Relaxed structures from a DFT study of H2O adsorbed on bare α-Al2O3(0001)

They can include metastable forms and reference structures, such as a clean host or a free molecule. Learned potentials proposed many of the starting structures, and made any amorphous part.

A slab (Al56H2O85), relaxed in r2SCAN+rVV10 with the first 35 atoms held:
143
Lattice="12.5758 0 0 -6.2879 10.891 0 0 0 24" pbc="T T F"
Al 0.001 0 5
Al 8.085 1.556 5
Al 3.594 3.112 5
Al -0.897 4.668 5
Al 7.187 6.224 5
Al 2.696 7.78 5
Al -1.796 9.335 5
O 11.002 0.59 5.137
O 1.299 1.069 5.137
O 3.871 1.453 5.137
O 6.511 2.146 5.137
O 9.383 2.625 5.137
O -0.621 3.009 5.137
O 2.019 3.702 5.137
O 4.892 4.181 5.137
O 7.464 4.565 5.137
O -2.472 5.258 5.137
O 0.401 5.737 5.137
O 2.972 6.121 5.137
O 5.612 6.814 5.137
O -4.091 7.293 5.137
O -1.519 7.677 5.137
O 1.121 8.369 5.137
O 3.994 8.848 5.137
O 6.565 9.233 5.137
O -3.37 9.925 5.137
O -0.498 10.404 5.137
O 2.074 10.789 5.137
Al 5.391 1.038 6.002
Al 0.899 2.594 6.002
Al 8.984 4.149 6.002
Al 4.492 5.705 6.002
Al 0.001 7.261 6.002
Al -4.49 8.817 6.002
Al 3.594 10.373 6.002
Al 2.695 0.521 6.284
Al 10.782 2.075 6.284
Al 6.289 3.631 6.283
Al 1.796 5.185 6.284
Al -2.693 6.741 6.284
Al 5.391 8.298 6.284
Al 0.899 9.854 6.283
O 4.277 0.059 7.284
O 6.793 0.56 7.284
O 9.593 0.933 7.281
O -0.216 1.618 7.279
O 2.302 2.115 7.279
O 5.102 2.49 7.281
O 7.868 3.174 7.283
O 10.38 3.675 7.277
O 0.611 4.047 7.279
O 3.382 4.734 7.277
O 5.895 5.23 7.281
O 8.694 5.604 7.282
O -1.113 6.285 7.283
O 1.402 6.785 7.282
O 4.204 7.16 7.283
O 6.972 7.841 7.283
O -3.088 8.34 7.284
O -0.287 8.714 7.283
O 2.482 9.397 7.282
O 4.998 9.895 7.283
O -4.777 10.264 7.279
Al 0.006 0.005 8.173
Al 8.086 1.558 8.178
Al 3.59 3.116 8.172
Al -0.898 4.663 8.177
Al 7.185 6.224 8.178
Al 2.695 7.778 8.178
Al -1.794 9.333 8.179
Al 5.389 1.039 8.576
Al 0.899 2.596 8.605
Al 8.984 4.151 8.582
Al 4.491 5.706 8.582
Al 0.001 7.256 8.583
Al -4.491 8.816 8.576
Al 3.597 10.373 8.576
O 8.379 0.102 9.482
O 11.173 0.474 9.477
O 1.114 0.959 9.459
O 3.887 1.658 9.476
O 6.681 2.03 9.482
O 9.198 2.534 9.48
O -0.624 3.225 9.458
O 2.207 3.598 9.458
O 4.71 4.092 9.478
O 7.475 4.773 9.48
O -2.304 5.144 9.482
O 0.217 5.642 9.482
O 2.985 6.327 9.483
O 5.784 6.701 9.479
O 8.3 7.205 9.484
O -1.506 7.885 9.479
O 1.293 8.254 9.479
O 3.811 8.761 9.485
O 6.588 9.435 9.493
O -3.208 9.811 9.492
O -0.686 10.316 9.485
Al 2.684 0.539 10.472
Al 10.795 2.083 10.472
Al 6.284 3.633 10.476
Al 1.791 5.167 10.482
Al -2.689 6.737 10.479
Al 5.391 8.301 10.481
Al 0.899 9.85 10.477
Al 3.58 3.115 10.749
Al 0.005 0.023 10.753
Al 8.091 1.559 10.76
Al -0.884 4.653 10.761
Al 7.185 6.224 10.761
Al 2.692 7.771 10.759
Al -1.798 9.338 10.764
O 6.97 0.447 11.619
O 9.611 1.144 11.623
O -0.389 1.548 11.596
O 2.457 2.014 11.597
O 5.106 2.7 11.618
O 7.683 3.082 11.622
O -2.015 3.559 11.631
O 0.628 4.227 11.62
O 3.192 4.633 11.629
O 6.066 5.116 11.625
O 8.706 5.811 11.624
O -1.295 6.183 11.622
O 1.574 6.663 11.626
O 4.215 7.366 11.626
O 6.784 7.748 11.623
O -2.915 8.226 11.623
O -0.277 8.918 11.624
O 2.292 9.297 11.621
O 5.176 9.795 11.625
O -2.203 10.865 11.629
Al 5.393 1.04 11.703
Al 8.984 4.151 11.737
Al 4.49 5.705 11.744
Al -4.493 8.823 11.679
Al 3.591 10.371 11.698
O -4.773 10.493 11.653
Al 0 7.257 11.751
Al 0.9 2.594 12.026
H 1.809 1.487 13.825
O 1.032 2.069 13.88
H 0.273 1.488 14.034

A slab (Al56H2O85), relaxed in r2SCAN+rVV10 with the first 35 atoms held:
143
Lattice="12.5758 0 0 -6.2879 10.891 0 0 0 24" pbc="T T F"
Al 0.001 0 5
Al 8.085 1.556 5
Al 3.594 3.112 5
Al -0.897 4.668 5
Al 7.187 6.224 5
Al 2.696 7.78 5
Al -1.796 9.335 5
O 11.002 0.59 5.137
O 1.299 1.069 5.137
O 3.871 1.453 5.137
O 6.511 2.146 5.137
O 9.383 2.625 5.137
O -0.621 3.009 5.137
O 2.019 3.702 5.137
O 4.892 4.181 5.137
O 7.464 4.565 5.137
O -2.472 5.258 5.137
O 0.401 5.737 5.137
O 2.972 6.121 5.137
O 5.612 6.814 5.137
O -4.091 7.293 5.137
O -1.519 7.677 5.137
O 1.121 8.369 5.137
O 3.994 8.848 5.137
O 6.565 9.233 5.137
O -3.37 9.925 5.137
O -0.498 10.404 5.137
O 2.074 10.789 5.137
Al 5.391 1.038 6.002
Al 0.899 2.594 6.002
Al 8.984 4.149 6.002
Al 4.492 5.705 6.002
Al 0.001 7.261 6.002
Al -4.49 8.817 6.002
Al 3.594 10.373 6.002
Al 2.695 0.521 6.284
Al 10.782 2.075 6.284
Al 6.288 3.631 6.284
Al 1.797 5.185 6.284
Al -2.694 6.742 6.283
Al 5.391 8.298 6.284
Al 0.899 9.854 6.283
O 4.277 0.062 7.282
O 6.793 0.56 7.283
O 9.591 0.935 7.284
O -0.216 1.618 7.279
O 2.302 2.116 7.279
O 5.103 2.491 7.283
O 7.87 3.174 7.284
O 10.381 3.674 7.279
O 0.612 4.047 7.279
O 3.383 4.734 7.278
O 5.897 5.229 7.282
O 8.696 5.602 7.283
O -1.115 6.284 7.283
O 1.402 6.785 7.282
O 4.205 7.159 7.283
O 6.973 7.84 7.281
O -3.087 8.339 7.283
O -0.288 8.712 7.282
O 2.48 9.397 7.284
O 4.996 9.896 7.281
O -4.777 10.264 7.277
Al 0.007 0.002 8.172
Al 8.082 1.557 8.179
Al 3.59 3.116 8.177
Al -0.896 4.661 8.173
Al 7.188 6.226 8.178
Al 2.696 7.778 8.178
Al -1.796 9.337 8.178
Al 5.386 1.04 8.583
Al 0.902 2.592 8.605
Al 8.983 4.15 8.576
Al 4.494 5.704 8.582
Al 0 7.259 8.576
Al -4.489 8.818 8.582
Al 3.596 10.373 8.577
O 8.38 0.105 9.485
O 11.171 0.475 9.477
O 1.115 0.959 9.458
O 3.881 1.661 9.481
O 6.685 2.031 9.479
O 9.203 2.542 9.492
O -0.623 3.225 9.459
O 2.208 3.597 9.458
O 4.71 4.093 9.482
O 7.48 4.769 9.484
O -2.308 5.137 9.493
O 0.215 5.647 9.476
O 2.987 6.328 9.48
O 5.787 6.7 9.48
O 8.302 7.201 9.479
O -1.503 7.88 9.485
O 1.289 8.253 9.482
O 3.808 8.76 9.482
O 6.579 9.435 9.478
O -3.198 9.811 9.483
O -0.683 10.313 9.479
Al 2.683 0.535 10.482
Al 10.803 2.075 10.472
Al 6.282 3.629 10.479
Al 1.797 5.17 10.472
Al -2.692 6.741 10.481
Al 5.395 8.302 10.477
Al 0.896 9.856 10.477
Al 0.011 0.012 10.749
Al 8.089 1.558 10.764
Al 3.574 3.108 10.76
Al -0.879 4.654 10.753
Al 7.188 6.226 10.761
Al 2.696 7.774 10.76
Al -1.801 9.344 10.759
O 6.965 0.451 11.624
O 9.614 1.145 11.629
O -0.382 1.534 11.598
O 2.45 2.012 11.619
O 5.106 2.699 11.622
O 7.684 3.081 11.623
O 0.638 4.232 11.596
O 3.193 4.635 11.631
O 6.07 5.116 11.624
O 8.709 5.811 11.623
O -1.291 6.18 11.625
O 1.576 6.665 11.623
O 4.218 7.366 11.622
O 6.789 7.749 11.625
O -2.913 8.227 11.626
O -0.279 8.927 11.621
O 2.293 9.301 11.619
O 5.177 9.789 11.618
O -4.768 10.479 11.629
O -2.201 10.866 11.625
O -1.999 3.556 11.653
Al 8.991 4.149 11.679
Al 4.494 5.704 11.737
Al 0.001 7.265 11.698
Al -4.489 8.819 11.744
Al 3.596 10.37 11.703
Al 5.388 1.041 11.75
Al 0.9 2.593 12.025
H -0.511 2.362 13.825
O 0.381 2.747 13.878
H 0.255 3.695 14.027

A slab (Al56H2O85), relaxed in r2SCAN+rVV10 with the first 35 atoms held:
143
Lattice="12.5758 0 0 -6.2879 10.891 0 0 0 24" pbc="T T F"
Al 0.001 0 5
Al 8.085 1.556 5
Al 3.594 3.112 5
Al -0.897 4.668 5
Al 7.187 6.224 5
Al 2.696 7.78 5
Al -1.796 9.335 5
O 11.002 0.59 5.137
O 1.299 1.069 5.137
O 3.871 1.453 5.137
O 6.511 2.146 5.137
O 9.383 2.625 5.137
O -0.621 3.009 5.137
O 2.019 3.702 5.137
O 4.892 4.181 5.137
O 7.464 4.565 5.137
O -2.472 5.258 5.137
O 0.401 5.737 5.137
O 2.972 6.121 5.137
O 5.612 6.814 5.137
O -4.091 7.293 5.137
O -1.519 7.677 5.137
O 1.121 8.369 5.137
O 3.994 8.848 5.137
O 6.565 9.233 5.137
O -3.37 9.925 5.137
O -0.498 10.404 5.137
O 2.074 10.789 5.137
Al 5.391 1.038 6.002
Al 0.899 2.594 6.002
Al 8.984 4.149 6.002
Al 4.492 5.705 6.002
Al 0.001 7.261 6.002
Al -4.49 8.817 6.002
Al 3.594 10.373 6.002
Al 2.698 0.519 6.284
Al 10.779 2.075 6.284
Al 6.289 3.629 6.284
Al 1.798 5.187 6.284
Al -2.693 6.742 6.283
Al 5.39 8.299 6.284
Al 0.898 9.856 6.284
O 4.275 0.062 7.279
O 6.793 0.56 7.279
O 9.594 0.935 7.283
O -0.214 1.618 7.284
O 2.296 2.119 7.279
O 5.104 2.491 7.279
O 7.874 3.177 7.278
O 10.388 3.673 7.282
O 0.611 4.046 7.283
O 3.376 4.728 7.283
O 5.894 5.23 7.281
O 8.697 5.603 7.283
O -1.112 6.284 7.281
O 1.405 6.783 7.284
O 4.203 7.156 7.283
O 6.971 7.842 7.284
O -3.089 8.341 7.281
O -0.285 8.708 7.277
O 2.481 9.397 7.282
O 4.996 9.895 7.283
O -4.781 10.271 7.284
Al 12.574 0.001 8.179
Al 8.081 1.56 8.177
Al 3.595 3.105 8.174
Al -0.897 4.67 8.178
Al 7.188 6.222 8.178
Al 2.695 7.781 8.178
Al -1.79 9.337 8.172
Al 5.393 1.036 8.605
Al 0.899 2.594 8.576
Al 8.985 4.148 8.582
Al 4.491 5.703 8.577
Al 0.003 7.262 8.582
Al -4.488 8.817 8.577
Al 3.59 10.375 8.583
O 8.372 0.104 9.482
O 11.176 0.475 9.479
O 1.119 0.986 9.493
O 3.868 1.669 9.46
O 6.699 2.041 9.459
O 9.201 2.536 9.482
O -0.604 3.213 9.484
O 2.183 3.581 9.493
O 4.706 4.091 9.477
O 7.478 4.771 9.48
O -2.298 5.144 9.48
O 0.217 5.645 9.48
O 2.988 6.324 9.485
O 5.78 6.697 9.482
O 8.3 7.204 9.482
O -1.505 7.879 9.478
O 1.293 8.255 9.483
O 3.808 8.757 9.479
O 6.583 9.44 9.486
O -3.202 9.81 9.476
O -0.682 10.294 9.458
Al 2.718 0.519 10.472
Al 10.773 2.073 10.479
Al 6.288 3.614 10.473
Al 1.799 5.185 10.481
Al -2.689 6.745 10.476
Al 5.387 8.3 10.478
Al 0.886 9.87 10.482
Al -1.786 9.347 10.749
Al 0.004 0.002 10.764
Al 8.065 1.552 10.761
Al 3.612 3.098 10.753
Al -0.896 4.67 10.761
Al 7.187 6.218 10.76
Al 2.69 7.788 10.76
O 6.941 0.456 11.619
O 9.597 1.143 11.623
O -0.4 1.525 11.623
O 5.129 2.676 11.597
O 7.684 3.079 11.631
O -2.015 3.56 11.624
O 0.625 4.255 11.623
O 3.2 4.624 11.626
O 6.067 5.109 11.623
O 8.709 5.809 11.622
O -1.296 6.193 11.625
O 1.578 6.671 11.626
O 4.212 7.37 11.621
O 6.784 7.745 11.619
O -2.908 8.233 11.618
O -0.277 8.922 11.629
O 2.29 9.309 11.626
O 5.168 9.786 11.624
O -4.758 10.479 11.629
O -2.178 10.868 11.597
O 2.493 2 11.653
Al 0.906 2.593 11.68
Al 8.985 4.148 11.738
Al 4.492 5.709 11.7
Al 0.002 7.263 11.745
Al -4.489 8.814 11.702
Al 3.591 10.376 11.751
Al 5.391 1.037 12.026
H 3.982 0.766 13.817
O 4.86 1.181 13.877
H 4.699 2.126 14.018
